Relaxed structures from a DFT study of an adlayer of IrCp on Al/Ir-terminated IrAl(110)

They can include metastable forms and reference structures, such as a clean host or a free molecule. Learned potentials proposed many of the starting structures, and made any amorphous part.

A slab (Al32C15H15Ir35), relaxed in rev-vdW-DF2 with the first 32 atoms held:
97
Lattice="10.4141 0 0 -3.4714 9.8185 0 0 0 25" pbc="T T F"
Ir 0.868 1.227 6
Al 3.471 1.227 6
Ir 6.075 1.227 6
Al 8.678 1.227 6
Al 0 3.682 6
Ir 2.603 3.682 6
Al 5.207 3.682 6
Ir 7.81 3.682 6
Ir -0.868 6.136 6
Al 1.736 6.136 6
Ir 4.339 6.136 6
Al 6.943 6.136 6
Al -1.736 8.591 6
Ir 0.868 8.591 6
Al 3.471 8.591 6
Ir 6.075 8.591 6
Al 0 0 8.126
Ir 2.603 0 8.126
Al 5.207 0 8.126
Ir 7.81 0 8.126
Ir -0.868 2.455 8.126
Al 1.736 2.455 8.126
Ir 4.339 2.455 8.126
Al 6.943 2.455 8.126
Al -1.736 4.909 8.126
Ir 0.868 4.909 8.126
Al 3.471 4.909 8.126
Ir 6.075 4.909 8.126
Ir -2.603 7.364 8.126
Al 0 7.364 8.126
Ir 2.603 7.364 8.126
Al 5.207 7.364 8.126
Ir 0.841 1.231 10.214
Ir 6.046 1.253 10.209
Ir 2.587 3.686 10.209
Ir 7.812 3.678 10.203
Ir -0.824 6.117 10.218
Ir 4.355 6.134 10.215
Al -1.724 8.578 10.23
Ir 0.896 8.575 10.198
Al 3.486 8.595 10.207
Ir 6.085 8.596 10.196
Al 3.451 1.227 10.266
Al 8.667 1.23 10.285
Al -0.009 3.666 10.324
Al 5.204 3.709 10.317
Al 1.752 6.117 10.291
Al 6.958 6.139 10.29
Ir -0.878 9.741 12.243
Ir 4.301 9.726 12.241
Ir 9.455 2.434 12.342
Ir 4.269 2.462 12.291
Ir 6.164 4.921 12.33
Ir 2.665 7.34 12.284
Ir -2.537 7.423 12.269
Al 1.617 2.362 12.43
Ir 0.971 4.922 12.388
Al 1.689 9.799 12.388
Al 6.799 2.251 12.494
Al -1.549 5.086 12.48
Al 5.293 7.349 12.476
Al 6.901 9.816 12.473
Al 0.053 7.353 12.643
Al 3.678 5.032 12.677
Ir 7.779 3.712 14.141
Ir 2.561 3.639 14.339
Ir 1.87 6.296 14.579
H 2.53 0.6 14.712
H 1.924 9.279 14.955
H 4.814 1.971 15.166
C 2.615 1.513 15.305
C 3.83 2.244 15.536
H -1.949 6.22 15.548
C 1.841 8.35 15.513
H -0.183 4.167 15.596
H -0.376 8.012 15.607
C -1.243 4.089 15.818
C 8.235 5.183 15.781
C 0.628 7.671 15.854
H 3.994 7.851 15.916
H 0.518 1.85 15.983
C 1.556 2.163 15.991
C 6.927 4.656 16.026
H 6.004 5.231 16.019
C 2.942 7.599 16.032
C 8.434 2.892 16.123
H 8.833 1.889 16.242
C 7.054 3.249 16.262
C 3.51 3.359 16.368
H 6.254 2.564 16.522
C 2.094 3.317 16.622
C 0.97 6.512 16.631
C 2.401 6.47 16.73
H 4.22 4.075 16.769
H 0.262 5.836 17.1
H 1.536 3.999 17.255
H 2.983 5.745 17.286

A slab (Al32C15H15Ir35), relaxed in rev-vdW-DF2 with the first 32 atoms held:
97
Lattice="10.4141 0 0 -3.4714 9.8185 0 0 0 25" pbc="T T F"
Ir 0.868 1.227 6
Al 3.471 1.227 6
Ir 6.075 1.227 6
Al 8.678 1.227 6
Al 0 3.682 6
Ir 2.603 3.682 6
Al 5.207 3.682 6
Ir 7.81 3.682 6
Ir -0.868 6.136 6
Al 1.736 6.136 6
Ir 4.339 6.136 6
Al 6.943 6.136 6
Al -1.736 8.591 6
Ir 0.868 8.591 6
Al 3.471 8.591 6
Ir 6.075 8.591 6
Al 0 0 8.126
Ir 2.603 0 8.126
Al 5.207 0 8.126
Ir 7.81 0 8.126
Ir -0.868 2.455 8.126
Al 1.736 2.455 8.126
Ir 4.339 2.455 8.126
Al 6.943 2.455 8.126
Al -1.736 4.909 8.126
Ir 0.868 4.909 8.126
Al 3.471 4.909 8.126
Ir 6.075 4.909 8.126
Ir -2.603 7.364 8.126
Al 0 7.364 8.126
Ir 2.603 7.364 8.126
Al 5.207 7.364 8.126
Ir 0.83 1.24 10.202
Al 3.446 1.234 10.228
Ir 6.039 1.236 10.216
Al 8.649 1.217 10.243
Ir 2.587 3.683 10.243
Ir 7.801 3.692 10.211
Ir -0.843 6.139 10.213
Ir 4.36 6.127 10.209
Ir 0.868 8.599 10.202
Al 3.48 8.592 10.25
Ir 6.096 8.568 10.212
Al -0.006 3.706 10.297
Al 5.19 3.67 10.26
Al 1.755 6.141 10.284
Al 6.973 6.14 10.268
Al -1.734 8.587 10.276
Ir 2.596 0.093 12.239
Ir 7.81 0.005 12.263
Ir 9.501 2.492 12.289
Ir 6.014 4.854 12.286
Ir 7.81 7.336 12.308
Ir 2.653 7.401 12.269
Ir 4.319 2.484 12.355
Ir 0.839 4.917 12.386
Al 0.051 7.44 12.401
Al 6.936 9.8 12.399
Al 5.224 0.032 12.479
Al 5.224 7.369 12.488
Al 6.943 2.399 12.579
Al 1.72 2.506 12.58
Al 3.385 4.958 12.598
Al 8.535 4.811 12.716
Ir 5.153 3.706 14.428
Ir -0.717 6.183 14.388
Ir -0.034 3.528 14.569
H -0.59 9.214 14.676
H -0.022 0.536 14.927
H 2.318 1.846 15.291
C -0.605 8.309 15.288
C 0.113 1.464 15.478
H 7.602 7.941 15.536
H 1.574 7.878 15.599
C 1.347 2.158 15.673
H 5.933 6.206 15.743
C -1.79 7.627 15.732
H 7.651 4.128 15.78
C 0.535 7.623 15.8
C 6.593 4.076 16.027
C 5.686 5.179 15.997
H 8.439 1.912 16.136
C 9.486 2.197 16.122
C 4.368 4.659 16.244
H 3.455 5.253 16.222
C 5.834 2.882 16.346
H 6.23 1.874 16.448
C 4.466 3.249 16.523
C 1.077 3.318 16.484
C -1.377 6.522 16.534
C 0.063 6.509 16.548
H 3.664 2.582 16.816
C -0.332 3.338 16.756
H 1.814 4.014 16.868
H 0.689 5.817 17.101
H -2.04 5.852 17.073
H -0.854 4.056 17.379

A slab (Al32C20H20Ir36), relaxed in rev-vdW-DF2 with the first 32 atoms held:
108
Lattice="10.4141 0 0 -3.4714 9.8185 0 0 0 25" pbc="T T F"
Ir 0.868 1.227 6
Al 3.471 1.227 6
Ir 6.075 1.227 6
Al 8.678 1.227 6
Al 0 3.682 6
Ir 2.603 3.682 6
Al 5.207 3.682 6
Ir 7.81 3.682 6
Ir -0.868 6.136 6
Al 1.736 6.136 6
Ir 4.339 6.136 6
Al 6.943 6.136 6
Al -1.736 8.591 6
Ir 0.868 8.591 6
Al 3.471 8.591 6
Ir 6.075 8.591 6
Al 0 0 8.126
Ir 2.603 0 8.126
Al 5.207 0 8.126
Ir 7.81 0 8.126
Ir -0.868 2.455 8.126
Al 1.736 2.455 8.126
Ir 4.339 2.455 8.126
Al 6.943 2.455 8.126
Al -1.736 4.909 8.126
Ir 0.868 4.909 8.126
Al 3.471 4.909 8.126
Ir 6.075 4.909 8.126
Ir -2.603 7.364 8.126
Al 0 7.364 8.126
Ir 2.603 7.364 8.126
Al 5.207 7.364 8.126
Ir 0.83 1.241 10.206
Al 3.449 1.239 10.218
Ir 6.04 1.24 10.203
Al 8.657 1.238 10.216
Ir 2.567 3.696 10.231
Ir 7.773 3.697 10.23
Ir -0.851 6.138 10.207
Ir 4.356 6.14 10.206
Ir 0.891 8.579 10.215
Ir 6.099 8.579 10.212
Al -0.032 3.693 10.294
Al 5.175 3.693 10.291
Al 1.752 6.134 10.29
Al 6.961 6.137 10.288
Al -1.723 8.591 10.262
Al 3.484 8.591 10.261
Ir 2.602 0.089 12.229
Ir 7.812 0.085 12.225
Ir 4.256 2.492 12.317
Ir 9.457 2.491 12.318
Ir 5.971 4.933 12.342
Ir -2.572 7.38 12.288
Ir 2.632 7.375 12.287
Al -0.002 0.015 12.411
Al 5.206 0.029 12.403
Ir 0.762 4.925 12.35
Al 6.869 2.485 12.548
Al 0.061 7.458 12.456
Al 5.268 7.469 12.466
Al 1.667 2.483 12.555
Al 3.256 4.791 12.681
Al 8.467 4.801 12.69
Ir -0.828 6.126 14.352
Ir 4.386 6.115 14.359
Ir 0.084 3.548 14.568
Ir 5.327 3.565 14.563
H 2.777 8.614 14.739
H -1.11 9.147 14.746
H 7.125 1.197 14.819
H 0.705 0.639 14.977
H 7.184 7.466 15.093
H 2.713 2.442 15.202
C 3.352 7.905 15.325
C 6.534 1.901 15.409
C -1.123 8.249 15.365
C 0.656 1.58 15.519
C -2.234 7.344 15.508
H 5.344 8.924 15.477
H 4.531 0.888 15.582
C 1.722 2.531 15.642
H 7.965 3.61 15.707
H 1.868 6.266 15.704
C 4.709 8.082 15.746
C 5.176 1.729 15.829
C 6.994 3.171 15.92
C 2.864 6.668 15.862
C -0.479 2.088 16.211
C -0.064 7.814 16.2
H 8.975 1.591 16.304
H 0.898 8.303 16.314
C -1.8 6.298 16.384
C 1.253 3.622 16.453
C 5.065 6.973 16.547
C 4.816 2.855 16.639
C 3.93 6.095 16.613
C 5.948 3.732 16.713
C -0.118 3.35 16.784
H 1.836 4.476 16.776
H 8.002 5.482 16.75
C -0.454 6.596 16.794
H 6.023 6.83 17.036
H 3.861 2.988 17.14
H 3.867 5.185 17.198
H 6.006 4.654 17.278
H -0.763 3.961 17.408
H 0.145 6.011 17.487

A slab (Al32C20H20Ir36), relaxed in rev-vdW-DF2 with the first 32 atoms held:
108
Lattice="10.4141 0 0 -3.4714 9.8185 0 0 0 25" pbc="T T F"
Ir 0.868 1.227 6
Al 3.471 1.227 6
Ir 6.075 1.227 6
Al 8.678 1.227 6
Al 0 3.682 6
Ir 2.603 3.682 6
Al 5.207 3.682 6
Ir 7.81 3.682 6
Ir -0.868 6.136 6
Al 1.736 6.136 6
Ir 4.339 6.136 6
Al 6.943 6.136 6
Al -1.736 8.591 6
Ir 0.868 8.591 6
Al 3.471 8.591 6
Ir 6.075 8.591 6
Al 0 0 8.126
Ir 2.603 0 8.126
Al 5.207 0 8.126
Ir 7.81 0 8.126
Ir -0.868 2.455 8.126
Al 1.736 2.455 8.126
Ir 4.339 2.455 8.126
Al 6.943 2.455 8.126
Al -1.736 4.909 8.126
Ir 0.868 4.909 8.126
Al 3.471 4.909 8.126
Ir 6.075 4.909 8.126
Ir -2.603 7.364 8.126
Al 0 7.364 8.126
Ir 2.603 7.364 8.126
Al 5.207 7.364 8.126
Ir 0.842 1.241 10.215
Ir 6.049 1.241 10.215
Ir 2.587 3.681 10.209
Ir 7.794 3.681 10.209
Ir -0.831 6.123 10.23
Ir 4.376 6.123 10.23
Al -1.72 8.583 10.221
Ir 0.895 8.579 10.203
Al 3.487 8.583 10.221
Ir 6.102 8.579 10.203
Al 3.456 1.228 10.259
Al 8.663 1.229 10.259
Al -0.015 3.683 10.287
Al 5.192 3.683 10.287
Al 1.767 6.129 10.293
Al 6.974 6.13 10.293
Ir -0.872 9.747 12.228
Ir 4.335 9.748 12.228
Ir 4.321 2.433 12.283
Ir 9.528 2.433 12.283
Ir 0.976 4.883 12.346
Ir 6.183 4.884 12.346
Ir -2.527 7.333 12.32
Ir 2.679 7.333 12.32
Al 1.737 9.785 12.407
Al 6.944 9.785 12.407
Al 1.686 2.356 12.496
Al 6.893 2.357 12.496
Al 0.061 7.339 12.544
Al 5.267 7.34 12.544
Al -1.529 5.022 12.621
Al 3.679 5.023 12.624
Ir 2.57 3.767 14.366
Ir 7.774 3.771 14.367
Ir 1.546 6.284 14.571
Ir 6.748 6.288 14.57
H 4.524 1.49 14.707
H 9.705 1.473 14.708
H -0.267 8.662 14.763
H 4.921 8.657 14.763
C 3.854 2.117 15.287
C 9.046 2.111 15.289
C 0.295 7.953 15.375
C 5.492 7.954 15.375
H 2.007 0.853 15.452
H 7.188 0.867 15.477
H -0.087 3.91 15.628
H 5.113 3.926 15.648
H -1.143 6.241 15.567
H 4.066 6.234 15.583
H -2.939 8.98 15.644
C 2.535 1.763 15.729
C 7.727 1.774 15.743
H 2.284 8.965 15.66
C -1.022 3.395 15.824
C 4.183 3.4 15.834
C -0.183 6.674 15.839
C 5.025 6.673 15.847
C 1.63 8.12 15.861
C 6.828 8.132 15.853
C 2.069 2.784 16.585
C 7.277 2.808 16.594
C 3.069 3.813 16.627
C 8.289 3.825 16.622
C 0.82 6.106 16.687
C 6.037 6.116 16.692
C 1.946 6.993 16.686
C 7.156 7.011 16.68
H 1.121 2.784 17.114
H 6.333 2.821 17.13
H 3.03 4.711 17.233
H 8.263 4.729 17.221
H 0.738 5.176 17.24
H -2.331 6.895 17.234
H 2.868 6.869 17.245
H 5.963 5.188 17.25

A slab (Al32C20H20Ir36), relaxed in rev-vdW-DF2 with the first 32 atoms held:
108
Lattice="10.4141 0 0 -3.4714 9.8185 0 0 0 25" pbc="T T F"
Ir 0.868 1.227 6
Al 3.471 1.227 6
Ir 6.075 1.227 6
Al 8.678 1.227 6
Al 0 3.682 6
Ir 2.603 3.682 6
Al 5.207 3.682 6
Ir 7.81 3.682 6
Ir -0.868 6.136 6
Al 1.736 6.136 6
Ir 4.339 6.136 6
Al 6.943 6.136 6
Al -1.736 8.591 6
Ir 0.868 8.591 6
Al 3.471 8.591 6
Ir 6.075 8.591 6
Al 0 0 8.126
Ir 2.603 0 8.126
Al 5.207 0 8.126
Ir 7.81 0 8.126
Ir -0.868 2.455 8.126
Al 1.736 2.455 8.126
Ir 4.339 2.455 8.126
Al 6.943 2.455 8.126
Al -1.736 4.909 8.126
Ir 0.868 4.909 8.126
Al 3.471 4.909 8.126
Ir 6.075 4.909 8.126
Ir -2.603 7.364 8.126
Al 0 7.364 8.126
Ir 2.603 7.364 8.126
Al 5.207 7.364 8.126
Ir 0.885 1.223 10.218
Al 3.47 1.232 10.234
Ir 6.048 1.246 10.2
Ir 2.613 3.685 10.21
Ir 7.792 3.684 10.237
Ir 4.358 6.133 10.217
Al 6.942 6.141 10.236
Ir -0.893 6.155 10.2
Ir 0.85 8.593 10.235
Ir 6.084 8.594 10.21
Al 8.683 1.231 10.261
Al -0.01 3.67 10.255
Al 5.209 3.708 10.293
Al 1.742 6.139 10.262
Al -1.734 8.615 10.293
Al 3.461 8.58 10.256
Ir 7.747 0.026 12.231
Ir 0.806 4.931 12.23
Ir 4.332 2.504 12.296
Ir 9.509 2.451 12.289
Ir -2.609 7.412 12.3
Ir 2.57 7.358 12.29
Ir 2.597 0.068 12.36
Al 8.643 4.904 12.421
Ir 6.068 4.977 12.364
Al 1.7 9.81 12.419
Al 1.736 2.523 12.482
Al 6.951 2.503 12.536
Al 0.01 7.409 12.526
Al 5.208 7.435 12.473
Al 3.333 4.832 12.61
Al 6.808 9.744 12.591
Ir 0.929 1.144 14.387
Ir 4.405 6.075 14.389
Ir 5.431 3.55 14.52
Ir -1.481 8.457 14.519
H 0.238 6.017 14.74
H 7.074 1.073 14.76
H -0.506 3.678 14.876
H 3.062 8.653 14.904
C -0.324 6.738 15.341
H 4.428 0.958 15.408
C 6.523 1.801 15.361
C 0.043 2.933 15.444
H 2.124 3.793 15.437
H 8.029 5.828 15.443
H 5.715 8.679 15.375
C 3.604 7.896 15.462
C 5.138 1.722 15.727
C -1.696 6.619 15.739
C 5.011 7.923 15.725
C 1.438 3.009 15.759
H 8.073 3.38 15.832
H 1.183 8.373 15.755
C 7.059 3.014 15.931
C 0.185 7.974 15.887
H 8.897 1.382 16.004
C -0.491 1.723 16.014
H 2.01 6.407 16.094
C 3.048 6.709 16.059
C 1.767 1.847 16.505
C 5.327 6.748 16.456
C 4.844 2.859 16.554
C -2.007 7.749 16.569
C 0.579 1.063 16.668
C 6.042 3.63 16.703
C 4.116 6.014 16.677
C -0.835 8.562 16.682
H 6.305 6.447 16.802
H 2.739 1.587 16.899
H 3.894 3.092 17.015
H 7.462 7.947 17.059
H 0.481 0.156 17.251
H 6.166 4.514 17.316
H 4.003 5.117 17.272
H -0.727 9.456 17.284
